Relaxed structures from a DFT study of atomic Cl adsorbed on α-quartz SiO2(10-10) with 7.6 vicinal silanols per nm²

They can include metastable forms and reference structures, such as a clean host or a free molecule. Learned potentials proposed many of the starting structures, and made any amorphous part.

A slab (ClH20O70Si30, net moment 1 μB), relaxed in r2SCAN+rVV10 with the first 50 atoms held:
121
Lattice="11.1211 0 0 0.9374 11.7659 0 0 0 26" pbc="T T F"
O 2.27 1.44 5
O 9.13 3.794 5
O 4.869 6.147 5
O 11.729 8.5 5
O 7.468 10.853 5
H 1.326 1.627 5.058
H 8.186 3.98 5.058
H 3.925 6.333 5.058
H 10.785 8.686 5.058
H 6.524 11.04 5.058
H 9.507 0.821 5.15
H 5.245 3.174 5.15
H 0.985 5.527 5.15
H 7.845 7.88 5.15
H 3.584 10.234 5.15
O 10.154 1.363 5.607
O 5.894 3.716 5.607
O 1.633 6.069 5.607
O 8.493 8.422 5.607
O 4.232 10.776 5.607
Si 2.844 0.477 6.166
Si 9.704 2.83 6.166
Si 5.443 5.183 6.166
Si 1.182 7.536 6.166
Si 8.042 9.889 6.166
O 4.239 1.069 6.729
O 11.099 3.422 6.729
O 6.838 5.776 6.729
O 2.577 8.129 6.729
O 9.437 10.482 6.729
O 1.736 0.404 7.335
O 8.596 2.757 7.335
O 4.335 5.111 7.335
O 11.195 7.464 7.335
O 6.935 9.817 7.335
O 6.589 1.14 7.897
O 2.328 3.493 7.897
O 9.188 5.846 7.897
O 4.928 8.199 7.897
O 11.788 10.553 7.897
Si 5.005 1.33 8.123
Si 0.744 3.684 8.123
Si 7.604 6.037 8.123
Si 3.343 8.39 8.123
Si 10.203 10.743 8.123
Si 8.002 1.723 8.425
Si 3.741 4.076 8.425
Si 10.601 6.429 8.425
Si 6.34 8.782 8.425
Si 2.079 11.135 8.425
O 4.744 2.835 8.65
O 9.008 0.483 8.652
O 0.483 5.189 8.653
O 7.342 7.542 8.654
O 3.082 9.895 8.651
O 4.448 0.285 9.228
O 11.32 2.629 9.211
O 7.053 4.989 9.223
O 2.804 7.346 9.228
O 9.61 9.687 9.191
O 0.958 0.153 9.821
O 7.804 2.503 9.818
O 3.562 4.872 9.817
O 10.385 7.212 9.814
O 6.125 9.567 9.819
Si 0.677 1.641 10.388
Si 7.475 3.973 10.402
Si 3.216 6.335 10.414
Si 10.018 8.68 10.38
Si 5.833 11.045 10.408
O 2.041 2.216 11.051
O 8.812 4.532 11.125
O 11.333 9.282 11.096
O 7.184 11.619 11.085
O 4.522 6.909 11.189
O 6.231 3.845 11.421
O 1.939 6.202 11.392
O 8.768 8.544 11.388
O 10.601 1.57 11.458
O 4.625 10.939 11.484
O 2.601 9.31 12.181
O 9.565 11.758 12.212
Si 7.046 0.19 12.448
O 4.318 2.285 12.41
O 11.155 4.636 12.394
Si 1.031 9.59 12.445
Si 2.733 2.554 12.473
Si 9.564 4.878 12.511
O 6.86 7.048 12.46
Si 10.059 0.613 12.645
Si 5.268 7.255 12.583
Si 4.003 9.991 12.636
Si 5.777 2.942 12.691
Si 1.485 5.31 12.666
Si 8.345 7.667 12.688
O 6.809 1.72 12.892
O 2.532 4.098 12.868
O 9.361 6.431 12.871
O 12.007 11.14 12.86
O 5.02 8.8 12.992
O 2.088 1.593 13.635
O 7.526 10.944 13.633
O 9.009 3.92 13.713
O 11.64 8.626 13.66
O 4.736 6.264 13.767
H 2.498 0.036 13.894
H 1.179 1.75 13.936
H 10.714 8.686 13.95
O 10.11 1.448 14.027
H 9.681 2.328 14.03
O 5.924 3.828 14.033
H 8.08 3.994 13.986
O 1.633 6.192 14.011
H 3.803 6.308 14.032
H 1.216 7.079 14.006
O 8.574 8.553 14.016
H 8.179 9.454 14.001
O 3.733 10.86 13.994
H 5.48 4.7 14.05
H 6.836 11.212 14.278
Cl 5.346 11.564 15.64

A slab (ClH20O70Si30, net moment 1 μB), relaxed in r2SCAN+rVV10 with the first 50 atoms held:
121
Lattice="11.1211 0 0 0.9374 11.7659 0 0 0 26" pbc="T T F"
O 2.27 1.44 5
O 9.13 3.794 5
O 4.869 6.147 5
O 11.729 8.5 5
O 7.468 10.853 5
H 1.326 1.627 5.058
H 8.186 3.98 5.058
H 3.925 6.333 5.058
H 10.785 8.686 5.058
H 6.524 11.04 5.058
H 9.507 0.821 5.15
H 5.245 3.174 5.15
H 0.985 5.527 5.15
H 7.845 7.88 5.15
H 3.584 10.234 5.15
O 10.154 1.363 5.607
O 5.894 3.716 5.607
O 1.633 6.069 5.607
O 8.493 8.422 5.607
O 4.232 10.776 5.607
Si 2.844 0.477 6.166
Si 9.704 2.83 6.166
Si 5.443 5.183 6.166
Si 1.182 7.536 6.166
Si 8.042 9.889 6.166
O 4.239 1.069 6.729
O 11.099 3.422 6.729
O 6.838 5.776 6.729
O 2.577 8.129 6.729
O 9.437 10.482 6.729
O 1.736 0.404 7.335
O 8.596 2.757 7.335
O 4.335 5.111 7.335
O 11.195 7.464 7.335
O 6.935 9.817 7.335
O 6.589 1.14 7.897
O 2.328 3.493 7.897
O 9.188 5.846 7.897
O 4.928 8.199 7.897
O 11.788 10.553 7.897
Si 5.005 1.33 8.123
Si 0.744 3.684 8.123
Si 7.604 6.037 8.123
Si 3.343 8.39 8.123
Si 10.203 10.743 8.123
Si 8.002 1.723 8.425
Si 3.741 4.076 8.425
Si 10.601 6.429 8.425
Si 6.34 8.782 8.425
Si 2.079 11.135 8.425
O 9.005 0.482 8.65
O 4.743 2.835 8.653
O 0.482 5.189 8.654
O 7.343 7.543 8.651
O 3.085 9.895 8.652
O 4.46 0.275 9.211
O 11.314 2.636 9.224
O 7.064 4.993 9.228
O 2.75 7.334 9.191
O 9.647 9.698 9.228
O 0.944 0.149 9.818
O 7.824 2.518 9.817
O 3.525 4.859 9.814
O 10.386 7.214 9.819
O 6.157 9.566 9.821
Si 0.616 1.62 10.402
Si 7.478 3.983 10.413
Si 3.158 6.327 10.38
Si 10.094 8.691 10.409
Si 5.877 11.054 10.388
O 7.242 11.63 11.047
O 1.954 2.178 11.123
O 4.473 6.929 11.096
O 11.445 9.265 11.085
O 8.784 4.557 11.186
O 10.494 1.494 11.421
O 6.202 3.849 11.393
O 1.908 6.192 11.388
O 8.887 8.586 11.485
O 4.683 10.985 11.461
O 6.862 6.957 12.18
O 2.707 9.406 12.204
O 4.296 2.283 12.393
Si 5.292 7.236 12.444
Si 1.127 9.604 12.445
O 9.518 11.697 12.408
Si 6.996 0.2 12.47
Si 2.706 2.525 12.509
O 11.122 4.694 12.459
Si 9.53 4.902 12.581
Si 8.265 7.637 12.636
Si 4.138 10.026 12.645
Si 10.039 0.589 12.69
Si 5.748 2.956 12.666
Si 1.485 5.314 12.687
O 6.794 1.744 12.868
O 2.502 4.078 12.869
O 5.147 8.786 12.86
O 0.889 11.134 12.89
O 9.282 6.446 12.991
O 11.796 8.594 13.634
O 7.287 11.005 13.632
O 2.15 1.568 13.712
O 4.782 6.271 13.66
O 8.996 3.911 13.765
H 7.693 9.445 13.894
H 6.38 11.165 13.934
O 10.185 1.474 14.033
H 1.221 1.643 13.986
H 9.74 2.346 14.05
O 5.895 3.838 14.011
H 8.063 3.955 14.03
H 5.478 4.724 14.007
O 1.715 6.199 14.016
H 3.856 6.333 13.95
H 1.322 7.101 14
O 7.993 8.504 13.995
O 4.183 10.859 14.028
H 3.756 11.74 14.029
H 11.104 8.863 14.276
Cl 9.612 9.22 15.633

A slab (ClH20O70Si30, net moment 1 μB), relaxed in r2SCAN+rVV10 with the first 50 atoms held:
121
Lattice="11.1211 0 0 0.9374 11.7659 0 0 0 26" pbc="T T F"
O 2.27 1.44 5
O 9.13 3.794 5
O 4.869 6.147 5
O 11.729 8.5 5
O 7.468 10.853 5
H 1.326 1.627 5.058
H 8.186 3.98 5.058
H 3.925 6.333 5.058
H 10.785 8.686 5.058
H 6.524 11.04 5.058
H 9.507 0.821 5.15
H 5.245 3.174 5.15
H 0.985 5.527 5.15
H 7.845 7.88 5.15
H 3.584 10.234 5.15
O 10.154 1.363 5.607
O 5.894 3.716 5.607
O 1.633 6.069 5.607
O 8.493 8.422 5.607
O 4.232 10.776 5.607
Si 2.844 0.477 6.166
Si 9.704 2.83 6.166
Si 5.443 5.183 6.166
Si 1.182 7.536 6.166
Si 8.042 9.889 6.166
O 4.239 1.069 6.729
O 11.099 3.422 6.729
O 6.838 5.776 6.729
O 2.577 8.129 6.729
O 9.437 10.482 6.729
O 1.736 0.404 7.335
O 8.596 2.757 7.335
O 4.335 5.111 7.335
O 11.195 7.464 7.335
O 6.935 9.817 7.335
O 6.589 1.14 7.897
O 2.328 3.493 7.897
O 9.188 5.846 7.897
O 4.928 8.199 7.897
O 11.788 10.553 7.897
Si 5.005 1.33 8.123
Si 0.744 3.684 8.123
Si 7.604 6.037 8.123
Si 3.343 8.39 8.123
Si 10.203 10.743 8.123
Si 8.002 1.723 8.425
Si 3.741 4.076 8.425
Si 10.601 6.429 8.425
Si 6.34 8.782 8.425
Si 2.079 11.135 8.425
O 9.003 0.482 8.654
O 4.744 2.836 8.65
O 0.486 5.19 8.652
O 7.344 7.542 8.651
O 3.082 9.894 8.654
O 4.465 0.286 9.228
O 11.272 2.628 9.191
O 7.047 4.992 9.228
O 2.798 7.335 9.211
O 9.653 9.695 9.223
O 0.926 0.152 9.814
O 7.787 2.508 9.819
O 3.558 4.86 9.821
O 10.403 7.209 9.818
O 6.161 9.578 9.817
Si 0.559 1.621 10.38
Si 7.495 3.985 10.408
Si 3.278 6.348 10.388
Si 10.075 8.679 10.402
Si 5.816 11.042 10.414
O 4.643 6.924 11.047
O 1.874 2.223 11.096
O 8.846 4.559 11.084
O 11.412 9.237 11.125
O 7.121 11.617 11.188
O 10.43 1.486 11.388
O 8.831 8.553 11.421
O 4.539 10.909 11.392
O 6.288 3.88 11.484
O 2.083 6.279 11.46
O 4.263 2.252 12.181
O 11.229 4.7 12.206
Si 2.693 2.531 12.445
Si 9.648 4.898 12.445
O 6.918 6.99 12.409
O 2.633 9.342 12.394
Si 5.333 7.261 12.47
Si 1.043 9.585 12.511
O 9.46 11.755 12.458
Si 6.93 0.196 12.582
Si 5.666 2.932 12.637
Si 1.538 5.321 12.645
Si 10.006 0.608 12.687
Si 8.376 7.648 12.69
Si 4.085 10.017 12.666
O 2.547 4.081 12.86
O 9.41 6.427 12.89
O 5.132 8.805 12.867
O 11.96 11.138 12.87
O 6.682 1.741 12.992
O 9.193 3.887 13.632
O 4.685 6.3 13.631
O 2.182 1.566 13.66
O 11.608 8.628 13.713
O 7.335 10.971 13.766
H 1.255 1.627 13.95
H 5.094 4.742 13.892
H 3.778 6.46 13.934
H 2.878 0.019 14.007
O 10.235 1.493 14.016
H 9.842 2.395 13.999
O 5.396 3.801 13.994
O 1.585 6.154 14.027
H 1.157 7.035 14.029
O 8.523 8.534 14.033
H 10.679 8.702 13.986
H 8.078 9.406 14.05
O 4.234 10.898 14.011
H 6.402 11.015 14.031
H 8.505 4.16 14.276
Cl 7.013 4.542 15.625

A slab (ClH20O70Si30, net moment 1 μB), relaxed in r2SCAN+rVV10 with the first 50 atoms held:
121
Lattice="11.1211 0 0 0.9374 11.7659 0 0 0 26" pbc="T T F"
O 2.27 1.44 5
O 9.13 3.794 5
O 4.869 6.147 5
O 11.729 8.5 5
O 7.468 10.853 5
H 1.326 1.627 5.058
H 8.186 3.98 5.058
H 3.925 6.333 5.058
H 10.785 8.686 5.058
H 6.524 11.04 5.058
H 9.507 0.821 5.15
H 5.245 3.174 5.15
H 0.985 5.527 5.15
H 7.845 7.88 5.15
H 3.584 10.234 5.15
O 10.154 1.363 5.607
O 5.894 3.716 5.607
O 1.633 6.069 5.607
O 8.493 8.422 5.607
O 4.232 10.776 5.607
Si 2.844 0.477 6.166
Si 9.704 2.83 6.166
Si 5.443 5.183 6.166
Si 1.182 7.536 6.166
Si 8.042 9.889 6.166
O 4.239 1.069 6.729
O 11.099 3.422 6.729
O 6.838 5.776 6.729
O 2.577 8.129 6.729
O 9.437 10.482 6.729
O 1.736 0.404 7.335
O 8.596 2.757 7.335
O 4.335 5.111 7.335
O 11.195 7.464 7.335
O 6.935 9.817 7.335
O 6.589 1.14 7.897
O 2.328 3.493 7.897
O 9.188 5.846 7.897
O 4.928 8.199 7.897
O 11.788 10.553 7.897
Si 5.005 1.33 8.123
Si 0.744 3.684 8.123
Si 7.604 6.037 8.123
Si 3.343 8.39 8.123
Si 10.203 10.743 8.123
Si 8.002 1.723 8.425
Si 3.741 4.076 8.425
Si 10.601 6.429 8.425
Si 6.34 8.782 8.425
Si 2.079 11.135 8.425
O 9.004 0.482 8.652
O 4.745 2.836 8.651
O 0.484 5.189 8.652
O 7.343 7.542 8.652
O 3.082 9.895 8.652
O 4.453 0.284 9.223
O 11.295 2.633 9.208
O 7.052 4.99 9.22
O 2.788 7.342 9.218
O 9.648 9.695 9.219
O 0.942 0.156 9.816
O 7.803 2.509 9.818
O 3.546 4.862 9.817
O 10.399 7.213 9.817
O 6.142 9.568 9.817
Si 0.597 1.627 10.393
Si 7.47 3.979 10.401
Si 3.205 6.33 10.401
Si 10.059 8.681 10.403
Si 5.805 11.035 10.407
O 1.92 2.222 11.111
O 8.788 4.548 11.15
O 4.528 6.904 11.139
O 11.382 9.251 11.143
O 7.13 11.607 11.143
O 10.466 1.5 11.403
O 6.202 3.864 11.397
O 1.949 6.204 11.404
O 8.797 8.556 11.401
O 4.552 10.908 11.415
O 4.264 2.289 12.339
O 11.144 4.656 12.386
O 6.873 6.994 12.39
O 2.618 9.352 12.378
O 9.476 11.712 12.387
Si 6.953 0.196 12.523
Si 2.677 2.541 12.502
Si 9.559 4.906 12.524
Si 5.286 7.249 12.521
Si 1.032 9.602 12.518
Si 5.712 2.945 12.634
Si 9.995 0.609 12.673
Si 1.48 5.315 12.677
Si 8.324 7.672 12.675
Si 4.069 10.021 12.685
O 6.766 1.758 12.877
O 2.51 4.094 12.895
O 9.362 6.458 12.899
O 5.095 8.796 12.911
O 11.963 11.155 12.891
O 2.104 1.567 13.676
O 9.018 3.948 13.735
O 4.725 6.277 13.718
O 11.605 8.646 13.727
O 7.334 11.021 13.735
H 2.824 0.023 14.031
O 10.131 1.496 14.015
H 1.184 1.657 13.969
H 9.703 2.376 14.026
O 5.838 3.881 13.971
H 8.101 4.029 14.029
H 5.355 4.746 13.99
O 1.619 6.206 14.016
H 3.798 6.359 13.996
H 1.186 7.084 14.024
O 8.445 8.563 14.013
H 10.677 8.718 14.002
H 8.009 9.44 14.024
O 4.183 10.905 14.028
H 6.43 11.152 14.06
Cl 4.836 2.396 15.686

A slab (ClH20O70Si30, net moment 1 μB), relaxed in r2SCAN+rVV10 with the first 50 atoms held:
121
Lattice="11.1211 0 0 0.9374 11.7659 0 0 0 26" pbc="T T F"
O 2.27 1.44 5
O 9.13 3.79 5
O 4.87 6.15 5
O 11.73 8.5 5
O 7.47 10.85 5
H 1.33 1.63 5.06
H 8.19 3.98 5.06
H 3.92 6.33 5.06
H 10.78 8.69 5.06
H 6.52 11.04 5.06
H 9.51 0.82 5.15
H 5.24 3.17 5.15
H 0.98 5.53 5.15
H 7.84 7.88 5.15
H 3.58 10.23 5.15
O 10.15 1.36 5.61
O 5.89 3.72 5.61
O 1.63 6.07 5.61
O 8.49 8.42 5.61
O 4.23 10.78 5.61
Si 2.84 0.48 6.17
Si 9.7 2.83 6.17
Si 5.44 5.18 6.17
Si 1.18 7.54 6.17
Si 8.04 9.89 6.17
O 4.24 1.07 6.73
O 11.1 3.42 6.73
O 6.84 5.78 6.73
O 2.58 8.13 6.73
O 9.44 10.48 6.73
O 1.74 0.4 7.34
O 8.6 2.76 7.34
O 4.34 5.11 7.34
O 11.2 7.46 7.34
O 6.94 9.82 7.34
O 6.59 1.14 7.9
O 2.33 3.49 7.9
O 9.19 5.85 7.9
O 4.93 8.2 7.9
O 11.79 10.55 7.9
Si 5 1.33 8.12
Si 0.74 3.68 8.12
Si 7.6 6.04 8.12
Si 3.34 8.39 8.12
Si 10.2 10.74 8.12
Si 8 1.72 8.43
Si 3.74 4.08 8.43
Si 10.6 6.43 8.43
Si 6.34 8.78 8.43
Si 2.08 11.14 8.43
O 9.003 0.479 8.652
O 4.742 2.836 8.652
O 0.48 5.185 8.652
O 7.344 7.543 8.656
O 3.08 9.895 8.653
O 4.445 0.281 9.214
O 11.304 2.632 9.215
O 7.052 4.992 9.221
O 2.787 7.341 9.215
O 9.641 9.691 9.213
O 0.943 0.158 9.822
O 7.801 2.51 9.82
O 3.544 4.864 9.822
O 10.406 7.216 9.822
O 6.132 9.566 9.821
Si 0.597 1.626 10.404
Si 7.467 3.98 10.406
Si 3.197 6.333 10.401
Si 10.047 8.682 10.402
Si 5.789 11.036 10.401
O 1.916 2.208 11.141
O 8.791 4.548 11.147
O 4.522 6.907 11.143
O 7.109 11.604 11.146
O 11.357 9.262 11.155
O 10.458 1.501 11.403
O 6.208 3.863 11.411
O 1.935 6.211 11.395
O 8.773 8.545 11.382
O 4.521 10.92 11.393
O 4.272 2.3 12.376
O 11.137 4.663 12.41
O 6.863 7.02 12.424
O 2.597 9.357 12.382
O 9.467 11.704 12.378
Si 6.944 0.191 12.52
Si 2.687 2.558 12.516
Si 9.546 4.907 12.53
Si 5.28 7.285 12.514
Si 1.01 9.61 12.529
Si 9.979 0.613 12.674
Si 5.727 2.962 12.671
Si 1.473 5.329 12.675
Si 8.328 7.683 12.683
Si 4.043 10.043 12.669
O 6.763 1.747 12.884
O 2.512 4.115 12.887
O 9.357 6.462 12.895
O 5.086 8.831 12.89
O 11.955 11.166 12.9
O 2.127 1.614 13.727
O 8.988 3.957 13.737
O 4.661 6.313 13.702
O 11.584 8.655 13.736
O 7.333 11.009 13.733
H 2.802 0.046 14.017
O 10.099 1.505 14.012
H 1.196 1.684 13.992
H 9.664 2.382 14.02
O 5.853 3.828 14.028
H 8.067 4.049 14.028
O 1.639 6.232 14.005
H 3.731 6.42 13.981
H 1.188 7.103 14.024
O 8.52 8.594 13.999
H 10.649 8.713 13.995
H 8.059 9.456 14.034
O 4.168 10.931 14.008
H 6.405 11.072 14.007
H 5.405 4.69 14.078
Cl 5.918 6.957 15.784
